Relaxed structures from a DFT study of MeCp adsorbed on Si-terminated PtSi(011) (axes b < a < c)

They can include metastable forms and reference structures, such as a clean host or a free molecule. Learned potentials proposed many of the starting structures, and made any amorphous part.

A slab (C6H7Pt48Si48), relaxed in rev-vdW-DF2 with the first 48 atoms held:
109
Lattice="13.2958 0 0 -5.9615 11.8844 0 0 0 25" pbc="T T F"
Si 6.135 1.099 6
Si 12.101 1.52 6
Si 1.321 4.07 6
Si 7.286 4.491 6
Si -3.494 7.041 6
Si 2.472 7.462 6
Si 4.988 10.012 6
Si -2.342 10.433 6
Pt 3.877 0.831 6.859
Pt 8.06 2.352 6.859
Pt -0.938 3.802 6.859
Pt 3.245 5.323 6.859
Pt 7.544 6.773 6.859
Pt -1.569 8.294 6.859
Pt 2.729 9.744 6.859
Pt 6.912 11.265 6.859
Pt 10.164 0.376 7.21
Pt 1.167 1.826 7.21
Pt 5.35 3.347 7.21
Pt 9.648 4.797 7.21
Pt 0.535 6.318 7.21
Pt 4.834 7.768 7.21
Pt -4.279 9.289 7.21
Pt 0.019 10.739 7.21
Si 7.906 0.108 8.069
Si 10.422 2.658 8.069
Si 3.091 3.079 8.069
Si 5.607 5.629 8.069
Si -1.723 6.051 8.069
Si 0.793 8.601 8.069
Si 6.758 9.022 8.069
Si -4.021 11.572 8.069
Si 4.608 0.151 9.099
Si 7.124 2.701 9.099
Si -0.206 3.122 9.099
Si 2.31 5.672 9.099
Si 8.275 6.093 9.099
Si -2.505 8.643 9.099
Si 3.461 9.065 9.099
Si 5.977 11.615 9.099
Pt 0.567 0.984 9.958
Pt 4.866 2.433 9.958
Pt 9.049 3.955 9.958
Pt 0.051 5.405 9.958
Pt 4.234 6.926 9.958
Pt 8.533 8.376 9.958
Pt -0.58 9.897 9.958
Pt 3.719 11.347 9.958
Pt 11.174 1.959 10.248
Pt 6.947 0.467 10.255
Pt 2.137 3.444 10.254
Pt 6.358 4.937 10.26
Pt -2.679 6.42 10.26
Pt 1.546 7.908 10.269
Pt 5.805 9.386 10.263
Pt -3.269 10.884 10.267
Si 2.843 1.303 11.117
Si 8.923 1.644 11.104
Si -1.935 4.261 11.095
Si 4.124 4.611 11.124
Si 6.505 7.243 11.121
Si -0.689 7.593 11.115
Si 1.693 10.212 11.128
Si 7.795 10.553 11.121
Si -0.452 1.211 12.282
Si 5.518 1.659 12.294
Si 8.02 4.213 12.283
Si 0.708 4.613 12.295
Si 3.219 7.166 12.293
Si 9.194 7.596 12.279
Si -1.58 10.155 12.285
Si 4.359 10.535 12.293
Pt 10.496 0.964 13.014
Pt 1.532 2.425 13.015
Pt 10.023 5.397 12.994
Pt 5.205 8.367 13.044
Pt -3.909 9.899 13.044
Pt 0.389 11.365 13.038
Pt 5.713 3.963 13.056
Pt 0.882 6.913 13.069
Pt 3.564 0.432 13.202
Pt 7.831 1.922 13.214
Pt -1.242 3.372 13.234
Pt 3.011 4.875 13.207
Pt 7.24 6.384 13.207
Pt -1.798 7.882 13.199
Pt 2.402 9.324 13.211
Pt 6.668 10.812 13.193
Si 9.769 3.178 14.091
Si -1.045 5.723 14.093
Si 2.657 11.629 14.139
Si 1.279 0.166 14.158
Si 3.794 2.721 14.166
Si 4.953 6.122 14.171
Si 7.484 8.675 14.172
Si 0.129 9.111 14.182
C -1.416 3.487 15.518
H -0.727 2.7 15.839
C 10.41 3.319 15.911
C -1.048 4.933 15.868
H 7.915 4.744 16.29
H 10.17 2.384 16.446
H -0.068 5.059 16.354
C 10.026 4.585 16.6
C -2.24 5.462 16.59
H -2.291 6.48 16.982
C 8.648 4.806 17.117
H 8.542 5.792 17.589
H 8.363 4.031 17.847

A slab (C6H7Pt48Si48), relaxed in rev-vdW-DF2 with the first 48 atoms held:
109
Lattice="13.2958 0 0 -5.9615 11.8844 0 0 0 25" pbc="T T F"
Si 6.135 1.099 6
Si 12.101 1.52 6
Si 1.321 4.07 6
Si 7.286 4.491 6
Si -3.494 7.041 6
Si 2.472 7.462 6
Si 4.988 10.012 6
Si -2.342 10.433 6
Pt 3.877 0.831 6.859
Pt 8.06 2.352 6.859
Pt -0.938 3.802 6.859
Pt 3.245 5.323 6.859
Pt 7.544 6.773 6.859
Pt -1.569 8.294 6.859
Pt 2.729 9.744 6.859
Pt 6.912 11.265 6.859
Pt 10.164 0.376 7.21
Pt 1.167 1.826 7.21
Pt 5.35 3.347 7.21
Pt 9.648 4.797 7.21
Pt 0.535 6.318 7.21
Pt 4.834 7.768 7.21
Pt -4.279 9.289 7.21
Pt 0.019 10.739 7.21
Si 7.906 0.108 8.069
Si 10.422 2.658 8.069
Si 3.091 3.079 8.069
Si 5.607 5.629 8.069
Si -1.723 6.051 8.069
Si 0.793 8.601 8.069
Si 6.758 9.022 8.069
Si -4.021 11.572 8.069
Si 4.608 0.151 9.099
Si 7.124 2.701 9.099
Si -0.206 3.122 9.099
Si 2.31 5.672 9.099
Si 8.275 6.093 9.099
Si -2.505 8.643 9.099
Si 3.461 9.065 9.099
Si 5.977 11.615 9.099
Pt 0.567 0.984 9.958
Pt 4.866 2.433 9.958
Pt 9.049 3.955 9.958
Pt 0.051 5.405 9.958
Pt 4.234 6.926 9.958
Pt 8.533 8.376 9.958
Pt -0.58 9.897 9.958
Pt 3.719 11.347 9.958
Pt 6.948 0.458 10.261
Pt 11.195 1.968 10.254
Pt 2.136 3.442 10.264
Pt 6.354 4.946 10.261
Pt -2.684 6.409 10.289
Pt 1.546 7.913 10.268
Pt 5.803 9.384 10.266
Pt -3.265 10.885 10.268
Si 8.935 1.659 11.025
Si 2.84 1.3 11.127
Si -1.957 4.275 11.121
Si 4.12 4.617 11.117
Si 6.508 7.244 11.129
Si -0.686 7.583 11.131
Si 1.7 10.202 11.141
Si 7.8 10.549 11.12
Si -0.428 1.224 12.281
Si 5.501 1.642 12.272
Si 8.027 4.224 12.274
Si 0.718 4.629 12.287
Si 3.23 7.184 12.298
Si 9.204 7.573 12.298
Si -1.577 10.126 12.297
Si 4.393 10.534 12.287
Pt 10.519 0.974 12.974
Pt 1.54 2.432 13.044
Pt 5.706 3.962 13.032
Pt -3.901 9.891 13.042
Pt 7.821 1.918 13.083
Pt 9.998 5.371 13.12
Pt 0.917 6.943 13.057
Pt 5.207 8.371 13.072
Pt 0.392 11.329 13.062
Pt 3.579 0.425 13.211
Pt -1.227 3.406 13.209
Pt 3.01 4.88 13.199
Pt 7.236 6.378 13.217
Pt -1.798 7.823 13.216
Pt 6.692 10.814 13.201
Pt 2.443 9.375 13.269
Si 9.787 3.069 14.089
Si 2.671 11.718 14.102
Si 1.303 0.173 14.17
Si 3.809 2.724 14.166
Si -0.987 5.682 14.179
Si 4.951 6.102 14.18
Si 7.495 8.669 14.172
Si 0.137 9.076 14.189
H 12.038 1.51 15.942
C 9.467 2.653 16.089
C 8.784 0.416 16.196
C 7.987 2.591 16.24
H 7.333 3.461 16.212
H 5.543 11.709 16.2
H 6.568 0.93 16.327
C 7.595 1.292 16.302
C 9.923 1.283 16.251
C 11.325 0.871 16.487
H 10.046 3.452 16.573
H 2.865 11.307 16.658
H 11.558 0.97 17.564

A slab (C6H7Pt48Si48), relaxed in rev-vdW-DF2 with the first 48 atoms held:
109
Lattice="13.2958 0 0 -5.9615 11.8844 0 0 0 25" pbc="T T F"
Si 6.135 1.099 6
Si 12.101 1.52 6
Si 1.321 4.07 6
Si 7.286 4.491 6
Si -3.494 7.041 6
Si 2.472 7.462 6
Si 4.988 10.012 6
Si -2.342 10.433 6
Pt 3.877 0.831 6.859
Pt 8.06 2.352 6.859
Pt -0.938 3.802 6.859
Pt 3.245 5.323 6.859
Pt 7.544 6.773 6.859
Pt -1.569 8.294 6.859
Pt 2.729 9.744 6.859
Pt 6.912 11.265 6.859
Pt 10.164 0.376 7.21
Pt 1.167 1.826 7.21
Pt 5.35 3.347 7.21
Pt 9.648 4.797 7.21
Pt 0.535 6.318 7.21
Pt 4.834 7.768 7.21
Pt -4.279 9.289 7.21
Pt 0.019 10.739 7.21
Si 7.906 0.108 8.069
Si 10.422 2.658 8.069
Si 3.091 3.079 8.069
Si 5.607 5.629 8.069
Si -1.723 6.051 8.069
Si 0.793 8.601 8.069
Si 6.758 9.022 8.069
Si -4.021 11.572 8.069
Si 4.608 0.151 9.099
Si 7.124 2.701 9.099
Si -0.206 3.122 9.099
Si 2.31 5.672 9.099
Si 8.275 6.093 9.099
Si -2.505 8.643 9.099
Si 3.461 9.065 9.099
Si 5.977 11.615 9.099
Pt 0.567 0.984 9.958
Pt 4.866 2.433 9.958
Pt 9.049 3.955 9.958
Pt 0.051 5.405 9.958
Pt 4.234 6.926 9.958
Pt 8.533 8.376 9.958
Pt -0.58 9.897 9.958
Pt 3.719 11.347 9.958
Pt -2.684 6.409 10.248
Pt 6.948 0.471 10.269
Pt 11.173 1.962 10.255
Pt 2.136 3.44 10.259
Pt 6.36 4.941 10.264
Pt 1.552 7.911 10.26
Pt 5.806 9.386 10.267
Pt -3.268 10.882 10.253
Si 2.846 1.297 11.124
Si 8.942 1.635 11.127
Si -1.957 4.257 11.104
Si 4.13 4.605 11.122
Si 6.511 7.242 11.121
Si -0.71 7.608 11.094
Si 1.707 10.216 11.114
Si 7.797 10.553 11.117
Si -0.419 1.22 12.294
Si 5.535 1.633 12.293
Si 8.033 4.164 12.292
Si 0.741 4.601 12.284
Si 3.24 7.167 12.278
Si 9.191 7.567 12.281
Si -1.581 10.128 12.295
Si 4.397 10.57 12.285
Pt 10.557 0.988 13.037
Pt 5.716 3.948 13.043
Pt 10.024 5.358 13.011
Pt 0.904 6.92 13
Pt 5.211 8.373 13.045
Pt -3.907 9.885 13.012
Pt 1.554 2.427 13.055
Pt 0.397 11.313 13.07
Pt 3.581 0.419 13.207
Pt 7.828 1.87 13.209
Pt -1.221 3.406 13.215
Pt 3.031 4.879 13.207
Pt 7.246 6.353 13.193
Pt -1.815 7.827 13.23
Pt 2.464 9.355 13.198
Pt 6.696 10.807 13.202
Si 9.775 3.133 14.137
Si -0.967 5.699 14.1
Si 0.195 9.056 14.09
Si 1.305 0.154 14.165
Si 3.822 2.716 14.169
Si 4.971 6.123 14.173
Si 7.481 8.646 14.158
Si 2.699 11.631 14.182
C -1.641 7.733 15.509
H -2.652 8.007 15.827
C -1.151 6.338 15.919
C -0.506 8.699 15.864
H -0.827 9.637 16.346
H -1.903 5.717 16.432
H 2.374 8.876 16.379
C 0.124 6.577 16.639
C 0.491 7.879 16.628
H 0.714 5.775 17.085
C 1.738 8.47 17.187
H 2.327 7.722 17.735
H 1.514 9.311 17.863

A slab (C6H7Pt48Si48), relaxed in rev-vdW-DF2 with the first 48 atoms held:
109
Lattice="13.2958 0 0 -5.9615 11.8844 0 0 0 25" pbc="T T F"
Si 6.135 1.099 6
Si 12.101 1.52 6
Si 1.321 4.07 6
Si 7.286 4.491 6
Si -3.494 7.041 6
Si 2.472 7.462 6
Si 4.988 10.012 6
Si -2.342 10.433 6
Pt 3.877 0.831 6.859
Pt 8.06 2.352 6.859
Pt -0.938 3.802 6.859
Pt 3.245 5.323 6.859
Pt 7.544 6.773 6.859
Pt -1.569 8.294 6.859
Pt 2.729 9.744 6.859
Pt 6.912 11.265 6.859
Pt 10.164 0.376 7.21
Pt 1.167 1.826 7.21
Pt 5.35 3.347 7.21
Pt 9.648 4.797 7.21
Pt 0.535 6.318 7.21
Pt 4.834 7.768 7.21
Pt -4.279 9.289 7.21
Pt 0.019 10.739 7.21
Si 7.906 0.108 8.069
Si 10.422 2.658 8.069
Si 3.091 3.079 8.069
Si 5.607 5.629 8.069
Si -1.723 6.051 8.069
Si 0.793 8.601 8.069
Si 6.758 9.022 8.069
Si -4.021 11.572 8.069
Si 4.608 0.151 9.099
Si 7.124 2.701 9.099
Si -0.206 3.122 9.099
Si 2.31 5.672 9.099
Si 8.275 6.093 9.099
Si -2.505 8.643 9.099
Si 3.461 9.065 9.099
Si 5.977 11.615 9.099
Pt 0.567 0.984 9.958
Pt 4.866 2.433 9.958
Pt 9.049 3.955 9.958
Pt 0.051 5.405 9.958
Pt 4.234 6.926 9.958
Pt 8.533 8.376 9.958
Pt -0.58 9.897 9.958
Pt 3.719 11.347 9.958
Pt 5.794 9.403 10.247
Pt 6.954 0.475 10.268
Pt 11.173 1.968 10.264
Pt 2.139 3.444 10.268
Pt 6.351 4.932 10.263
Pt -2.67 6.412 10.262
Pt 1.545 7.91 10.264
Pt -3.269 10.873 10.286
Si 6.531 7.245 11.034
Si 2.846 1.301 11.129
Si 8.943 1.636 11.126
Si -1.962 4.268 11.117
Si 4.118 4.608 11.138
Si -0.682 7.579 11.128
Si 1.692 10.215 11.123
Si 7.794 10.565 11.117
Si -0.424 1.231 12.288
Si 5.516 1.641 12.296
Si 8.055 4.167 12.273
Si 0.732 4.624 12.297
Si 3.212 7.164 12.295
Si 9.232 7.581 12.275
Si -1.598 10.136 12.3
Si 4.38 10.566 12.28
Pt 10.538 0.984 13.042
Pt 10.033 5.388 13.038
Pt 5.213 8.36 12.961
Pt 0.388 11.345 13.043
Pt 1.554 2.451 13.055
Pt 5.712 3.937 13.062
Pt 7.266 6.363 13.097
Pt 0.911 6.921 13.072
Pt -3.92 9.858 13.116
Pt 3.557 0.415 13.214
Pt 7.829 1.902 13.209
Pt -1.23 3.394 13.197
Pt -1.782 7.838 13.216
Pt 2.427 9.344 13.204
Pt 6.692 10.825 13.199
Pt 3.049 4.901 13.265
Si 5.049 6.146 14.108
Si 7.412 8.627 14.096
Si 1.278 0.176 14.172
Si 3.804 2.702 14.187
Si 9.784 3.136 14.162
Si -1.005 5.675 14.181
Si 0.149 9.097 14.17
Si 2.668 11.634 14.17
H 6.503 3.91 15.88
H 4.887 8.813 16.04
C 5.638 8.027 16.097
C 7.069 8.238 16.079
C 5.367 6.619 16.159
C 7.651 6.907 16.404
C 6.673 5.965 16.475
H 8.719 6.723 16.516
H 7.467 9.151 16.544
H 4.428 6.26 16.599
C 6.823 4.513 16.751
H 7.868 4.254 16.97
H 6.195 4.204 17.602

A slab (C6H7Pt48Si48), relaxed in rev-vdW-DF2 with the first 48 atoms held:
109
Lattice="13.2958 0 0 -5.9615 11.8844 0 0 0 25" pbc="T T F"
Si 6.135 1.099 6
Si 12.101 1.52 6
Si 1.321 4.07 6
Si 7.286 4.491 6
Si -3.494 7.041 6
Si 2.472 7.462 6
Si 4.988 10.012 6
Si -2.342 10.433 6
Pt 3.877 0.831 6.859
Pt 8.06 2.352 6.859
Pt -0.938 3.802 6.859
Pt 3.245 5.323 6.859
Pt 7.544 6.773 6.859
Pt -1.569 8.294 6.859
Pt 2.729 9.744 6.859
Pt 6.912 11.265 6.859
Pt 10.164 0.376 7.21
Pt 1.167 1.826 7.21
Pt 5.35 3.347 7.21
Pt 9.648 4.797 7.21
Pt 0.535 6.318 7.21
Pt 4.834 7.768 7.21
Pt -4.279 9.289 7.21
Pt 0.019 10.739 7.21
Si 7.906 0.108 8.069
Si 10.422 2.658 8.069
Si 3.091 3.079 8.069
Si 5.607 5.629 8.069
Si -1.723 6.051 8.069
Si 0.793 8.601 8.069
Si 6.758 9.022 8.069
Si -4.021 11.572 8.069
Si 4.608 0.151 9.099
Si 7.124 2.701 9.099
Si -0.206 3.122 9.099
Si 2.31 5.672 9.099
Si 8.275 6.093 9.099
Si -2.505 8.643 9.099
Si 3.461 9.065 9.099
Si 5.977 11.615 9.099
Pt 0.567 0.984 9.958
Pt 4.866 2.433 9.958
Pt 9.049 3.955 9.958
Pt 0.051 5.405 9.958
Pt 4.234 6.926 9.958
Pt 8.533 8.376 9.958
Pt -0.58 9.897 9.958
Pt 3.719 11.347 9.958
Pt 1.544 7.901 10.248
Pt 6.95 0.477 10.261
Pt 11.174 1.965 10.269
Pt 2.138 3.444 10.264
Pt 6.359 4.941 10.266
Pt -2.682 6.41 10.255
Pt 5.804 9.386 10.253
Pt -3.27 10.879 10.259
Si 2.838 1.3 11.121
Si 8.939 1.65 11.117
Si -1.975 4.27 11.128
Si 4.127 4.611 11.121
Si 6.511 7.244 11.116
Si -0.705 7.587 11.106
Si 1.732 10.203 11.094
Si 7.792 10.553 11.122
Si -0.45 1.223 12.293
Si 5.528 1.652 12.278
Si 8.049 4.211 12.286
Si 0.691 4.593 12.292
Si 3.214 7.153 12.281
Si 9.187 7.6 12.294
Si -1.608 10.154 12.284
Si 4.372 10.555 12.293
Pt 1.537 2.425 13.043
Pt 5.719 3.956 13.044
Pt 10.018 5.422 13.038
Pt 0.866 6.907 13.016
Pt 5.2 8.366 13.01
Pt 0.394 11.338 12.995
Pt 10.509 0.969 13.069
Pt -3.916 9.904 13.055
Pt 3.573 0.441 13.206
Pt 7.831 1.938 13.202
Pt -1.266 3.38 13.211
Pt 3 4.871 13.193
Pt 7.231 6.373 13.201
Pt -1.796 7.865 13.218
Pt 2.424 9.314 13.233
Pt 6.678 10.816 13.203
Si -1.011 5.686 14.139
Si 0.14 9.124 14.101
Si 2.618 11.661 14.1
Si 1.286 0.178 14.169
Si 3.815 2.733 14.167
Si 9.758 3.166 14.184
Si 4.946 6.108 14.157
Si 7.462 8.662 14.164
C 2.269 9.416 15.502
H 2.957 8.625 15.825
C 0.8 9.244 15.918
H 4.834 10.57 15.949
C 2.674 10.856 15.876
H 0.567 8.3 16.436
C 0.464 10.496 16.643
C 4.027 10.991 16.569
C 1.483 11.378 16.617
H 10.232 0.163 16.761
H 7.417 0.501 17.038
H -0.512 10.677 17.096
H 4.012 10.455 17.532
